Relaxed structures: Sr3AsBi

In Sr3AsBi, every Bi atom was replaced by P or Sb. Each began in the structure of Sr3AsBi, and the atoms and the lattice relaxed within its symmetry.

Sr3AsBi (Pmmn), relaxed in PBEsol (our DFT code):
{"group": "Pmmn", "origin": 2, "cell": {"a": 4.794, "b": 7.596, "c": 9.664}, "sites": [["As", "2a", 0.25, 0.25, 0.6067], ["Bi", "2b", 0.25, 0.75, 0.8459], ["Sr", "2a", 0.25, 0.25, 0.929], ["Sr", "4e", 0.25, 0.0111, 0.3405]]}

Sr3AsBi (Pmmn), relaxed in r2SCAN (our DFT code):
{"group": "Pmmn", "origin": 2, "cell": {"a": 4.832, "b": 7.698, "c": 9.806}, "sites": [["As", "2a", 0.25, 0.25, 0.6065], ["Bi", "2b", 0.25, 0.75, 0.8475], ["Sr", "2a", 0.25, 0.25, 0.929], ["Sr", "4e", 0.25, 0.0121, 0.3409]]}

Sr3AsBi (Pmmn), relaxed in LDA (VASP):
{"group": "Pmmn", "origin": 2, "cell": {"a": 4.746, "b": 7.489, "c": 9.567}, "sites": [["As", "2a", 0.25, 0.25, 0.6062], ["Bi", "2b", 0.25, 0.75, 0.8471], ["Sr", "2a", 0.25, 0.25, 0.9282], ["Sr", "4e", 0.25, 0.0117, 0.3398]]}

Sr3AsBi (Pmmn), relaxed in SCAN+rVV10 (VASP):
{"group": "Pmmn", "origin": 2, "cell": {"a": 4.82, "b": 7.643, "c": 9.734}, "sites": [["As", "2a", 0.25, 0.25, 0.6063], ["Bi", "2b", 0.25, 0.75, 0.8478], ["Sr", "2a", 0.25, 0.25, 0.9292], ["Sr", "4e", 0.25, 0.0116, 0.3401]]}

Sr3AsBi (Pmmn), relaxed in rev-vdW-DF2 (CP2K):
{"group": "Pmmn", "origin": 2, "cell": {"a": 4.865, "b": 7.72, "c": 9.823}, "sites": [["As", "2a", 0.25, 0.25, 0.6054], ["Bi", "2b", 0.25, 0.75, 0.8462], ["Sr", "2a", 0.25, 0.25, 0.9281], ["Sr", "4e", 0.25, 0.0107, 0.3413]]}

Sr3AsP (Pmmn), unstable to distortion according to a learned potential, relaxed in PBEsol (our DFT code):
{"group": "Pmmn", "origin": 2, "cell": {"a": 4.414, "b": 7.542, "c": 9.377}, "sites": [["As", "2a", 0.25, 0.25, 0.6128], ["P", "2b", 0.25, 0.75, 0.8482], ["Sr", "2a", 0.25, 0.25, 0.9452], ["Sr", "4e", 0.25, 0.0252, 0.3293]]}

Sr3AsP (Pmmn), unstable to distortion according to a learned potential, relaxed in r2SCAN (our DFT code):
{"group": "Pmmn", "origin": 2, "cell": {"a": 4.469, "b": 7.628, "c": 9.483}, "sites": [["As", "2a", 0.25, 0.25, 0.6128], ["P", "2b", 0.25, 0.75, 0.8499], ["Sr", "2a", 0.25, 0.25, 0.9453], ["Sr", "4e", 0.25, 0.0249, 0.3298]]}

Sr3AsP (Pmmn), unstable to distortion according to a learned potential, relaxed in LDA (VASP):
{"group": "Pmmn", "origin": 2, "cell": {"a": 4.38, "b": 7.435, "c": 9.291}, "sites": [["As", "2a", 0.25, 0.25, 0.612], ["P", "2b", 0.25, 0.75, 0.849], ["Sr", "2a", 0.25, 0.25, 0.944], ["Sr", "4e", 0.25, 0.0257, 0.3289]]}

Sr3AsP (Pmmn), unstable to distortion according to a learned potential, relaxed in SCAN+rVV10 (VASP):
{"group": "Pmmn", "origin": 2, "cell": {"a": 4.458, "b": 7.584, "c": 9.444}, "sites": [["As", "2a", 0.25, 0.25, 0.6122], ["P", "2b", 0.25, 0.75, 0.85], ["Sr", "2a", 0.25, 0.25, 0.9444], ["Sr", "4e", 0.25, 0.025, 0.3295]]}

Sr3AsP (Pmmn), unstable to distortion according to a learned potential, relaxed in rev-vdW-DF2 (CP2K):
{"group": "Pmmn", "origin": 2, "cell": {"a": 4.463, "b": 7.656, "c": 9.493}, "sites": [["As", "2a", 0.25, 0.25, 0.6121], ["P", "2b", 0.25, 0.75, 0.8485], ["Sr", "2a", 0.25, 0.25, 0.9455], ["Sr", "4e", 0.25, 0.0247, 0.3295]]}

Sr3AsSb (Pmmn), relaxed in LDA (VASP):
{"group": "Pmmn", "origin": 2, "cell": {"a": 4.684, "b": 7.455, "c": 9.535}, "sites": [["As", "2a", 0.25, 0.25, 0.607], ["Sb", "2b", 0.25, 0.75, 0.8479], ["Sr", "2a", 0.25, 0.25, 0.9303], ["Sr", "4e", 0.25, 0.0144, 0.3379]]}

Sr3AsSb (Pmmn), relaxed in SCAN+rVV10 (VASP):
{"group": "Pmmn", "origin": 2, "cell": {"a": 4.763, "b": 7.62, "c": 9.712}, "sites": [["As", "2a", 0.25, 0.25, 0.6073], ["Sb", "2b", 0.25, 0.75, 0.8489], ["Sr", "2a", 0.25, 0.25, 0.9307], ["Sr", "4e", 0.25, 0.0143, 0.3384]]}

Sr3AsSb (Pmmn), relaxed in rev-vdW-DF2 (CP2K):
{"group": "Pmmn", "origin": 2, "cell": {"a": 4.782, "b": 7.685, "c": 9.758}, "sites": [["As", "2a", 0.25, 0.25, 0.6066], ["Sb", "2b", 0.25, 0.75, 0.8474], ["Sr", "2a", 0.25, 0.25, 0.9311], ["Sr", "4e", 0.25, 0.0137, 0.3387]]}

Sr3AsSb (Pmmn), held on the lattice of Sr3AsBi, relaxed in HSE06 (our DFT code):
{"group": "Pmmn", "origin": 2, "cell": {"a": 4.83, "b": 7.708, "c": 9.799}, "sites": [["As", "2a", 0.25, 0.25, 0.6082], ["Sb", "2b", 0.25, 0.75, 0.8481], ["Sr", "2a", 0.25, 0.25, 0.9324], ["Sr", "4e", 0.25, 0.0137, 0.3393]]}

Sr3AsSb (Pmmn), held on the lattice of Sr3AsBi, relaxed in PBEsol (our DFT code):
{"group": "Pmmn", "origin": 2, "cell": {"a": 4.794, "b": 7.596, "c": 9.664}, "sites": [["As", "2a", 0.25, 0.25, 0.6077], ["Sb", "2b", 0.25, 0.75, 0.8474], ["Sr", "2a", 0.25, 0.25, 0.9321], ["Sr", "4e", 0.25, 0.0132, 0.3386]]}

Sr3AsSb (Pmmn), held on the lattice of Sr3AsBi, relaxed in r2SCAN (our DFT code):
{"group": "Pmmn", "origin": 2, "cell": {"a": 4.831, "b": 7.698, "c": 9.807}, "sites": [["As", "2a", 0.25, 0.25, 0.6075], ["Sb", "2b", 0.25, 0.75, 0.8489], ["Sr", "2a", 0.25, 0.25, 0.9317], ["Sr", "4e", 0.25, 0.014, 0.3393]]}

Sr3AsSb (Pmmn), held on the lattice of Sr3AsBi, relaxed in LDA (VASP):
{"group": "Pmmn", "origin": 2, "cell": {"a": 4.746, "b": 7.489, "c": 9.567}, "sites": [["As", "2a", 0.25, 0.25, 0.6072], ["Sb", "2b", 0.25, 0.75, 0.8481], ["Sr", "2a", 0.25, 0.25, 0.9311], ["Sr", "4e", 0.25, 0.0136, 0.3381]]}

Sr3AsSb (Pmmn), held on the lattice of Sr3AsBi, relaxed in SCAN+rVV10 (VASP):
{"group": "Pmmn", "origin": 2, "cell": {"a": 4.819, "b": 7.643, "c": 9.738}, "sites": [["As", "2a", 0.25, 0.25, 0.6072], ["Sb", "2b", 0.25, 0.75, 0.8491], ["Sr", "2a", 0.25, 0.25, 0.9317], ["Sr", "4e", 0.25, 0.0135, 0.3387]]}

Sr3AsSb (Pmmn), held on the lattice of Sr3AsBi, relaxed in rev-vdW-DF2 (CP2K):
{"group": "Pmmn", "origin": 2, "cell": {"a": 4.865, "b": 7.72, "c": 9.824}, "sites": [["As", "2a", 0.25, 0.25, 0.6067], ["Sb", "2b", 0.25, 0.75, 0.848], ["Sr", "2a", 0.25, 0.25, 0.932], ["Sr", "4e", 0.25, 0.0128, 0.3393]]}
